Relaxed surfaces of YHf5S8 (Cm)

Miller indices refer to the conventional cell with roughly a = 12.6 Å, b = 7.3 Å, c = 7.3 Å, beta = 125.1°. A slab's termination, or an adsorbate's site, needn't be the most stable one. Unless it was free, the lattice is the bulk crystal's, which may come from another functional.

A (11-1) slab (10 Hf, 16 S and 2 Y atoms), relaxed in RPBE with the first 14 atoms held:
28
Lattice="7.3716 0 0 0.0233 7.4956 0 0 0 23.3553" pbc="T T F"
Hf 5.546 5.489 10.147
Hf 5.377 2.152 10.302
S 0.041 3.756 10.263
S 3.536 4 10.326
S 3.79 0.092 10.373
S 7.299 0.191 10.443
Hf 2.047 1.96 10.433
Hf 3.538 0.349 12.949
S 5.571 2.003 12.912
S 1.728 2.228 12.928
S 5.584 5.982 12.945
Y 3.766 3.959 12.99
S 1.857 5.891 12.98
Hf 0.159 0.271 13.094
S 1.781 5.374 7.099
S 5.507 5.662 7.523
S 5.545 1.964 7.576
S 1.888 1.998 7.724
Y 0.133 7.467 7.82
Hf 3.798 3.831 7.93
Hf 7.301 3.812 7.864
Hf 1.851 1.956 15.333
Hf 5.754 5.922 15.395
Hf 1.783 6.039 15.398
S 3.727 0.217 15.669
S 7.318 0.368 15.738
S 3.647 4.179 15.77
S 0.155 4.181 15.975

A (11-1) slab (10 Hf, 16 S and 2 Y atoms), relaxed in RPBE with the first 14 atoms held:
28
Lattice="7.3716 0 0 0.0233 7.4956 0 0 0 23.3553" pbc="T T F"
S 1.781 5.374 5.849
S 5.545 1.964 6.326
S 5.507 5.662 6.273
S 1.888 1.998 6.474
Hf 7.301 3.812 6.614
Y 0.133 7.467 6.57
Hf 3.798 3.831 6.68
Hf 5.546 5.489 8.897
S 0.041 3.756 9.013
S 3.79 0.092 9.123
Hf 5.377 2.152 9.052
S 3.536 4 9.076
S 7.299 0.191 9.193
Hf 2.047 1.96 9.183
S 5.632 1.98 11.644
S 1.909 5.886 11.575
S 5.649 5.931 11.597
S 1.758 2.132 11.68
Y 3.793 3.931 11.731
Hf 3.653 0.306 11.792
Hf 0.119 0.182 12.029
Hf 1.926 1.923 14.1
Hf 5.835 5.894 14.086
Hf 1.821 5.955 14.061
S 3.768 0.124 14.458
S 3.68 4.105 14.472
S 0.038 0.308 14.63
S 0.198 4.112 14.687

A (11-1) slab (10 Hf, 16 S and 2 Y atoms), relaxed in RPBE with the first 14 atoms held:
28
Lattice="7.3716 0 0 0.0233 7.4956 0 0 0 23.3553" pbc="T T F"
S 0.155 4.181 6.131
S 3.647 4.179 6.335
S 3.727 0.217 6.436
S 7.318 0.368 6.368
Hf 5.754 5.922 6.711
Hf 1.783 6.039 6.707
Hf 1.851 1.956 6.772
Hf 0.159 0.271 9.012
Y 3.766 3.959 9.115
S 1.857 5.891 9.125
Hf 3.538 0.349 9.156
S 5.571 2.003 9.193
S 1.728 2.228 9.178
S 5.584 5.982 9.16
S 0.02 3.798 11.628
S 3.755 0.14 11.747
S 7.266 0.227 11.685
S 3.482 4.122 11.721
Hf 2.052 2.073 11.78
Hf 5.311 2.234 11.824
Hf 5.511 5.512 11.976
Hf 3.751 3.873 14.125
Hf 7.354 3.859 14.081
Y 0.085 0.034 14.284
S 1.88 2.043 14.415
S 5.563 2.057 14.53
S 5.529 5.659 14.585
S 1.776 5.442 14.915

A (11-1) slab with H added as an adsorbate (1 H, 10 Hf, 16 S and 2 Y atoms), relaxed in RPBE with the first 14 atoms held:
29
Lattice="7.3716 0 0 0.0233 7.4956 0 0 0 23.3553" pbc="T T F"
S 1.781 5.374 5.849
S 5.545 1.964 6.326
S 5.507 5.662 6.273
S 1.888 1.998 6.474
Hf 7.301 3.812 6.614
Y 0.133 7.467 6.57
Hf 3.798 3.831 6.68
Hf 5.546 5.489 8.897
S 0.041 3.756 9.013
S 3.79 0.092 9.123
Hf 5.377 2.152 9.052
S 3.536 4 9.076
S 7.299 0.191 9.193
Hf 2.047 1.96 9.183
S 5.628 1.962 11.649
S 1.908 5.86 11.61
S 5.64 5.973 11.63
Hf 3.58 0.342 11.743
S 1.747 2.222 11.66
Y 3.847 3.938 11.723
Hf 0.204 0.235 11.954
Hf 1.918 1.922 14.067
Hf 1.917 5.939 14.078
S 3.792 0.17 14.375
Hf 5.847 5.785 14.371
S 3.719 4.067 14.464
S 0.09 0.248 14.562
S 0.292 4.055 14.64
H 5.58 5.913 16.189

A (11-1) slab with H added as an adsorbate (1 H, 10 Hf, 16 S and 2 Y atoms), relaxed in RPBE with the first 14 atoms held:
29
Lattice="7.3716 0 0 0.0233 7.4956 0 0 0 23.3553" pbc="T T F"
S 0.155 4.181 6.131
S 3.647 4.179 6.335
S 3.727 0.217 6.436
S 7.318 0.368 6.368
Hf 5.754 5.922 6.711
Hf 1.783 6.039 6.707
Hf 1.851 1.956 6.772
Hf 0.159 0.271 9.012
Y 3.766 3.959 9.115
S 1.857 5.891 9.125
Hf 3.538 0.349 9.156
S 5.571 2.003 9.193
S 1.728 2.228 9.178
S 5.584 5.982 9.16
S 0.014 3.816 11.627
S 3.746 0.151 11.74
S 7.27 0.23 11.67
Hf 2.039 2.078 11.774
Hf 5.329 2.228 11.822
S 3.497 4.09 11.77
Hf 5.493 5.516 11.945
Hf 7.307 3.875 14.083
Y 0.069 0.036 14.283
Hf 3.745 3.858 14.341
S 1.83 2.049 14.395
S 5.561 2.027 14.476
S 5.51 5.695 14.547
S 1.715 5.484 14.816
H 3.827 3.75 16.197
